Relaxed surfaces of Sm2O3 (C2/m)

Miller indices refer to the conventional cell with roughly a = 14.2 Å, b = 3.6 Å, c = 8.8 Å, beta = 100.0°. A slab's termination, or an adsorbate's site, needn't be the most stable one. Unless it was free, the lattice is the bulk crystal's, which may come from another functional.

A (010) slab (54 O and 36 Sm atoms), relaxed in r2SCAN:
90
Lattice="8.8559 0 0 2.4503 14.0177 0 0 0 24.4946" pbc="T T F"
O 6.135 3.593 7.63
O 5.171 10.425 7.63
O 3.063 0.247 7.675
O 9.174 4.419 7.692
O 2.132 9.598 7.692
O 8.243 13.77 7.675
Sm 8.308 6.521 7.832
Sm 2.998 7.497 7.832
Sm 4.798 1.746 7.856
Sm 8.092 2.448 7.892
Sm 3.214 11.57 7.892
Sm 6.508 12.272 7.856
O 3.423 5.32 7.98
O 7.884 8.697 7.98
O 0 0 8.14
O 1.225 7.009 9.258
Sm 1.9 4.332 9.391
Sm 5.208 4.91 9.351
O 6.945 6.39 9.437
O 4.361 7.628 9.437
Sm 6.098 9.108 9.351
Sm 9.406 9.686 9.391
Sm 1.809 0.544 9.512
O 3.654 2.633 9.547
O 7.652 11.385 9.547
Sm 9.498 13.474 9.512
O 6.605 1.744 9.634
O 0.598 2.442 9.614
O 10.708 11.576 9.614
O 4.701 12.273 9.634
O 3.441 5.199 11.19
O 7.865 8.818 11.19
O 6.2 4.039 11.314
O 9.376 4.561 11.292
Sm 8.311 6.553 11.333
Sm 2.996 7.465 11.333
O 1.93 9.457 11.292
O 5.107 9.979 11.314
O 3.123 0.363 11.442
Sm 4.867 1.881 11.44
Sm 8.093 2.646 11.443
Sm 3.213 11.371 11.443
Sm 6.439 12.136 11.44
O 8.183 13.654 11.442
O 0 0 11.564
O 1.225 7.009 12.931
Sm 1.988 4.362 13.052
Sm 5.214 5.128 13.054
O 6.958 6.646 13.052
O 4.348 7.372 13.052
Sm 6.092 8.89 13.054
Sm 9.318 9.655 13.052
Sm 1.771 0.456 13.161
O 0.705 2.448 13.202
O 3.881 2.97 13.181
O 7.425 11.048 13.181
O 10.601 11.57 13.202
Sm 9.536 13.562 13.161
O 6.64 1.81 13.304
O 4.667 12.208 13.304
O 6.427 4.376 14.947
O 9.483 4.567 14.881
O 3.476 5.264 14.86
O 7.83 8.753 14.86
O 1.823 9.451 14.881
O 4.879 9.641 14.947
Sm 8.273 6.465 14.982
Sm 3.034 7.552 14.982
O 3.136 0.619 15.058
Sm 4.873 2.099 15.144
Sm 8.181 2.677 15.104
Sm 3.125 11.341 15.104
Sm 6.433 11.919 15.144
O 8.17 13.399 15.058
O 0 0 15.236
O 1.225 7.009 16.354
O 6.659 1.688 16.515
O 4.648 12.329 16.515
Sm 1.989 4.561 16.603
Sm 5.283 5.263 16.639
Sm 6.023 8.755 16.639
Sm 9.317 9.457 16.603
Sm 1.773 0.488 16.663
Sm 9.533 13.53 16.663
O 0.907 2.59 16.802
O 7.018 6.762 16.82
O 4.288 7.256 16.82
O 10.399 11.428 16.802
O 3.946 3.416 16.864
O 7.36 10.602 16.864

A (010) slab (81 O and 54 Sm atoms), relaxed in r2SCAN with the first 45 atoms held:
135
Lattice="8.8559 0 0 2.4503 14.0177 0 0 0 29.9153" pbc="T T F"
Sm 1.748 0.472 13.151
O 6.652 1.805 13.151
O 0.676 2.456 13.151
O 3.815 2.855 13.151
Sm 1.978 4.34 13.151
Sm 5.216 5.119 13.151
O 6.967 6.631 13.151
O 1.225 7.009 13.151
O 4.339 7.387 13.151
Sm 6.09 8.899 13.151
Sm 9.328 9.677 13.151
O 7.492 11.163 13.151
O 10.63 11.561 13.151
O 4.654 12.212 13.151
Sm 9.558 13.545 13.151
O 0 0 14.958
O 3.114 0.378 14.958
Sm 4.865 1.89 14.958
Sm 8.103 2.668 14.958
O 6.266 4.154 14.958
O 9.405 4.553 14.958
O 3.429 5.204 14.958
Sm 8.333 6.537 14.958
Sm 2.973 7.481 14.958
O 7.878 8.814 14.958
O 1.901 9.465 14.958
O 5.04 9.863 14.958
Sm 3.203 11.349 14.958
Sm 6.441 12.128 14.958
O 8.192 13.64 14.958
Sm 1.748 0.472 16.765
O 6.652 1.805 16.765
O 0.676 2.456 16.765
O 3.815 2.855 16.765
Sm 1.978 4.34 16.765
Sm 5.216 5.119 16.765
O 6.967 6.631 16.765
O 1.225 7.009 16.765
O 4.339 7.387 16.765
Sm 6.09 8.899 16.765
Sm 9.328 9.677 16.765
O 7.492 11.163 16.765
O 10.63 11.561 16.765
O 4.654 12.212 16.765
Sm 9.558 13.545 16.765
O 6.165 3.609 7.598
O 5.141 10.409 7.598
O 3.073 0.267 7.684
O 9.214 4.443 7.69
O 2.093 9.575 7.69
O 8.233 13.75 7.684
Sm 4.817 1.744 7.834
Sm 8.128 2.479 7.849
Sm 3.178 11.539 7.849
Sm 6.489 12.274 7.834
Sm 8.303 6.515 7.86
Sm 3.003 7.503 7.86
O 3.443 5.343 8.023
O 7.863 8.675 8.023
O 0 0 8.084
O 1.225 7.009 9.303
Sm 1.919 4.359 9.43
Sm 5.226 4.861 9.367
Sm 6.08 9.157 9.367
Sm 9.387 9.658 9.43
Sm 1.767 0.517 9.506
O 3.731 2.717 9.524
O 6.959 6.353 9.479
O 4.347 7.664 9.479
O 7.575 11.3 9.524
Sm 9.539 13.501 9.506
O 6.627 1.786 9.592
O 0.631 2.467 9.58
O 10.675 11.55 9.58
O 4.679 12.232 9.592
O 9.401 4.6 11.333
O 3.434 5.216 11.286
O 7.872 8.802 11.286
O 1.905 9.418 11.333
O 0 0 11.423
O 3.124 0.362 11.378
Sm 4.867 1.856 11.39
Sm 8.092 2.669 11.385
O 6.22 4.1 11.365
Sm 8.27 6.542 11.361
Sm 3.037 7.476 11.361
O 5.087 9.918 11.365
Sm 3.214 11.348 11.385
Sm 6.439 12.161 11.39
O 8.183 13.655 11.378
O 0 0 18.492
O 3.124 0.362 18.537
Sm 4.867 1.856 18.525
Sm 8.092 2.669 18.53
Sm 3.214 11.348 18.53
Sm 6.439 12.161 18.525
O 8.183 13.655 18.537
O 6.22 4.1 18.551
O 9.401 4.6 18.582
O 3.434 5.216 18.63
Sm 8.27 6.542 18.554
Sm 3.037 7.476 18.554
O 7.872 8.802 18.63
O 1.905 9.418 18.582
O 5.087 9.918 18.551
O 6.627 1.786 20.323
O 0.631 2.467 20.335
O 10.675 11.55 20.335
O 4.679 12.232 20.323
Sm 1.767 0.517 20.41
O 3.731 2.717 20.392
O 6.959 6.353 20.436
O 4.347 7.664 20.436
O 7.575 11.3 20.392
Sm 9.539 13.501 20.41
Sm 1.919 4.359 20.486
Sm 5.226 4.861 20.548
Sm 6.08 9.157 20.548
Sm 9.387 9.658 20.486
O 1.225 7.009 20.612
O 0 0 21.832
O 3.443 5.343 21.893
O 7.863 8.675 21.893
Sm 4.817 1.744 22.081
Sm 8.128 2.479 22.066
Sm 8.303 6.515 22.055
Sm 3.003 7.503 22.055
Sm 3.178 11.539 22.066
Sm 6.489 12.274 22.081
O 3.073 0.267 22.231
O 9.214 4.443 22.225
O 2.093 9.575 22.225
O 8.233 13.75 22.231
O 6.165 3.609 22.317
O 5.141 10.409 22.317
